Relaxed structures: Fd-3m LaPt2(100) on Fm-3m HfN(100)

4 cells of LaPt2(100) on 13 of HfN(100), with [01-1] along [015]; the film is strained by +4.3% and +4.3% in the plane and −5.5% along its normal. The learned potential PET-MAD placed the film on the substrate, for up to three pairs of terminations. DFT then relaxed up to 6 Å on each side of the interface, with the rest of the substrate held and the rest of the film rigid, and the same atoms of each slab alone.

The strained slab of Fd-3m LaPt2(100) alone (24 La and 48 Pt atoms), relaxed in r2SCAN+rVV10:
72
Lattice="-9.5759 -6.3839 0 6.3839 -9.5759 0 0 0 23.04" pbc="T T F"
Pt -0.917 -12.56 6.355
La -8.298 -5.987 6.447
La -3.622 -12.262 6.705
La 1.376 -10.203 6.706
La -0.824 -6.91 6.69
Pt -1.412 -9.924 7.111
Pt 4.688 -8.362 7.174
Pt 2.106 -7.551 7.164
Pt -5.859 -7.051 7.548
Pt 1.238 -2.26 7.521
Pt -3.445 -5.855 7.63
La 2.308 -4.926 7.705
Pt -0.695 -4.155 7.663
La -3.529 -8.747 8.321
La -5.839 -4.117 8.34
La -1.443 -1.233 8.381
Pt -2.992 -13.987 9.207
Pt 0.168 -8.465 9.199
Pt -4.535 -11.583 9.292
Pt 1.819 -10.859 9.326
Pt -6.31 -9.124 9.424
Pt -7.838 -6.728 9.364
Pt -1.434 -6.088 9.444
Pt -2.943 -3.717 9.355
La -1.387 -11.164 9.946
La 3.276 -7.913 9.931
La 0.3 -3.462 10.291
La -4.61 -6.401 10.371
Pt -1.022 -14.302 11.1
Pt 6.147 -9.63 11.139
Pt -1.832 -8.159 11.098
Pt 2.926 -4.947 11.06
Pt 1.391 -12.824 11.184
Pt 3.818 -11.216 11.166
Pt -4.228 -9.642 11.192
Pt 0.589 -6.549 11.152
La -3.801 -12.828 12.08
La 0.987 -9.636 12.08
La -6.993 -8.04 12.08
La -2.205 -4.848 12.08
Pt -0.593 -12.454 13.025
Pt -2.221 -10.016 13.023
Pt 4.195 -9.262 13.025
Pt -3.785 -7.666 13.025
Pt 2.567 -6.824 13.023
Pt -5.413 -5.228 13.023
Pt 1.003 -4.474 13.025
Pt -0.625 -2.036 13.023
La -2.211 -15.223 13.909
La 2.577 -12.03 13.909
La -5.403 -10.434 13.909
La -0.615 -7.243 13.909
Pt -2.599 -12.029 14.791
Pt -0.21 -10.435 14.79
Pt 2.188 -8.837 14.791
Pt -5.792 -7.241 14.791
Pt 4.578 -7.243 14.79
Pt -3.402 -5.647 14.79
Pt -1.004 -4.049 14.791
Pt 1.386 -2.455 14.79
La 0.181 -13.618 16.073
La 4.969 -10.426 16.073
La -3.011 -8.83 16.073
La 1.777 -5.638 16.073
Pt -2.936 -14.13 16.464
Pt -4.678 -11.517 16.456
Pt 1.852 -10.938 16.464
Pt -6.128 -9.342 16.464
Pt 0.11 -8.325 16.456
Pt -7.87 -6.729 16.456
Pt -1.34 -6.15 16.464
Pt -3.082 -3.537 16.456
